Relaxed surfaces of HgGa2Te4 (I-4)

Miller indices refer to the conventional cell with roughly a = 6.1 Å, c = 11.9 Å. A slab's termination, or an adsorbate's site, needn't be the most stable one. Unless it was free, the lattice is the bulk crystal's, which may come from another functional.

A (102) slab (10 Ga, 5 Hg and 20 Te atoms), relaxed in r2SCAN+rVV10 with the first 7 atoms held:
35
Lattice="6.1486 0 0 0 17.0312 0 0 0 23.1303" pbc="T T F"
Te 4.782 1.835 11.384
Te 4.441 10.343 11.391
Ga 0 4.076 11.508
Ga 0 8.334 11.508
Hg 0 12.592 11.508
Te 4.606 14.959 11.511
Te 4.617 6.198 11.746
Te 4.788 10.639 6.734
Te 4.614 6.382 6.883
Te 4.099 2.127 6.958
Te 4.608 14.772 7.186
Ga 5.697 8.457 7.729
Ga 5.886 12.625 7.821
Hg 5.898 0.403 7.884
Te 1.31 4.044 9.228
Ga 3.09 2.112 9.316
Hg 3.231 6.16 9.251
Te 1.831 12.456 9.3
Ga 3.1 14.77 9.342
Te 1.506 8.615 9.386
Te 1.635 16.902 9.741
Te 1.436 16.624 13.418
Te 1.699 8.157 13.501
Hg 3.039 1.885 13.601
Te 1.596 4.286 13.638
Ga 3.086 14.476 13.644
Ga 3.112 10.414 13.712
Te 1.446 12.474 13.932
Ga 5.759 16.644 15.171
Ga 5.834 4.01 15.338
Hg 5.679 8.139 15.294
Te 4.501 14.578 15.824
Te 4.382 10.447 15.901
Te 4.674 1.786 16.039
Te 4.726 5.854 16.526

A (102) slab (16 Ga, 8 Hg and 32 Te atoms), relaxed in r2SCAN+rVV10 with the first 21 atoms held:
56
Lattice="6.1486 0 0 0 17.0312 0 0 0 29.5112" pbc="T T F"
Te 4.617 6.198 11.746
Te 1.707 8.131 13.511
Te 1.367 16.639 13.518
Hg 3.074 1.856 13.635
Te 1.532 4.223 13.638
Ga 3.074 10.372 13.635
Ga 3.074 14.63 13.635
Te 1.542 12.493 13.873
Te 4.441 5.904 15.645
Te 4.782 14.427 15.638
Ga 0 3.894 15.762
Hg 0 8.152 15.762
Te 4.606 10.519 15.765
Ga 0 16.668 15.762
Te 4.617 1.758 16
Te 1.707 3.692 17.765
Te 1.367 12.2 17.772
Ga 3.074 5.932 17.889
Ga 3.074 10.19 17.889
Hg 3.074 14.448 17.889
Te 1.532 16.815 17.892
Te 4.77 10.635 6.74
Te 4.089 2.098 6.943
Te 4.629 6.397 6.868
Te 4.587 14.789 7.181
Ga 5.705 8.464 7.732
Ga 5.855 12.64 7.805
Hg 5.895 0.416 7.936
Te 1.321 4.074 9.185
Hg 3.266 6.152 9.244
Ga 3.083 2.119 9.304
Te 1.804 12.465 9.275
Ga 3.07 14.781 9.332
Te 1.51 8.616 9.406
Te 1.629 16.914 9.799
Te 4.759 1.904 11.352
Te 4.437 10.324 11.368
Ga 0.03 4.11 11.467
Ga 0.007 8.319 11.521
Hg 0.018 12.554 11.531
Te 4.595 14.906 11.487
Te 1.533 8.038 18.164
Te 4.51 1.444 19.734
Te 4.781 10.012 19.87
Hg 6.105 3.727 19.987
Te 4.663 6.129 20.027
Ga 0.015 16.331 20.009
Ga 0.06 12.269 20.094
Te 4.534 14.324 20.31
Ga 2.691 1.463 21.502
Ga 2.752 5.855 21.725
Hg 2.617 9.988 21.677
Te 1.432 16.441 22.188
Te 1.309 12.284 22.296
Te 1.603 3.623 22.408
Te 1.644 7.705 22.903
